Relaxed crystal structures

Zr5CuCd4 (P4/n), relaxed in r2SCAN:
{"group": "P4/n", "origin": 2, "cell": {"a": 7.135, "c": 8.258}, "sites": [["Zr", "2c", 0.25, 0.25, 0.6252], ["Zr", "8g", 0.6505, 0.4503, 0.6373], ["Cd", "8g", 0.6563, 0.4646, 0.1022], ["Cu", "2c", 0.25, 0.25, 0.1398]]}

Zr5CuHg4 (P4/n), relaxed in r2SCAN:
{"group": "P4/n", "origin": 2, "cell": {"a": 7.161, "c": 8.248}, "sites": [["Zr", "2c", 0.25, 0.25, 0.6311], ["Zr", "8g", 0.6523, 0.4528, 0.637], ["Hg", "8g", 0.647, 0.4562, 0.1154], ["Cu", "2c", 0.25, 0.25, 0.1308]]}

Zr5CuHg4 (P4/m), no spin, relaxed in r2SCAN:
{"group": "P4/m", "cell": {"a": 6.928, "c": 4.242}, "sites": [["Cu", "1a", 0, 0, 0], ["Hg", "4j", 0.3889, 0.1976, 0], ["Zr", "1d", 0.5, 0.5, 0.5], ["Zr", "4k", 0.0956, 0.2938, 0.5]]}

Zr5HgC4 (P-3m1), relaxed in r2SCAN:
{"group": "P-3m1", "cell": {"a": 3.353, "c": 31.191}, "sites": [["Zr", "2d", "1/3", "2/3", 0.0466], ["C", "2d", "2/3", "1/3", 0.0838], ["Zr", "2c", 0, 0, 0.1314], ["C", "2d", "1/3", "2/3", 0.1723], ["Zr", "2d", "2/3", "1/3", 0.2162], ["C", "2c", 0, 0, 0.2601], ["Zr", "2d", "1/3", "2/3", 0.3011], ["C", "2d", "2/3", "1/3", 0.349], ["Zr", "2c", 0, 0, 0.3857], ["Hg", "2d", "1/3", "2/3", 0.4619]]}

Zr5HgC4 (R-3m), no spin, relaxed in r2SCAN:
{"group": "R-3m", "cell": {"a": 3.351, "c": 93.631}, "sites": [["Zr", "6c", 0, 0, 0.6822], ["C", "6c", 0, 0, 0.028], ["Zr", "6c", 0, 0, 0.3772], ["C", "6c", 0, 0, 0.7242], ["Zr", "6c", 0, 0, 0.0721], ["C", "6c", 0, 0, 0.4201], ["Zr", "6c", 0, 0, 0.767], ["C", "6c", 0, 0, 0.1164], ["Zr", "6c", 0, 0, 0.4619], ["Hg", "6c", 0, 0, 0.8206]]}

HgZr5N4 (R-3m), relaxed in revTPSS:
{"group": "R-3m", "cell": {"a": 3.251, "c": 92.239}, "sites": [["Zr", "6c", 0, 0, 0.6811], ["N", "6c", 0, 0, 0.0284], ["Zr", "6c", 0, 0, 0.3759], ["N", "6c", 0, 0, 0.7237], ["Zr", "6c", 0, 0, 0.0714], ["N", "6c", 0, 0, 0.419], ["Zr", "6c", 0, 0, 0.7669], ["N", "6c", 0, 0, 0.1144], ["Zr", "6c", 0, 0, 0.4612], ["Hg", "6c", 0, 0, 0.8204]]}
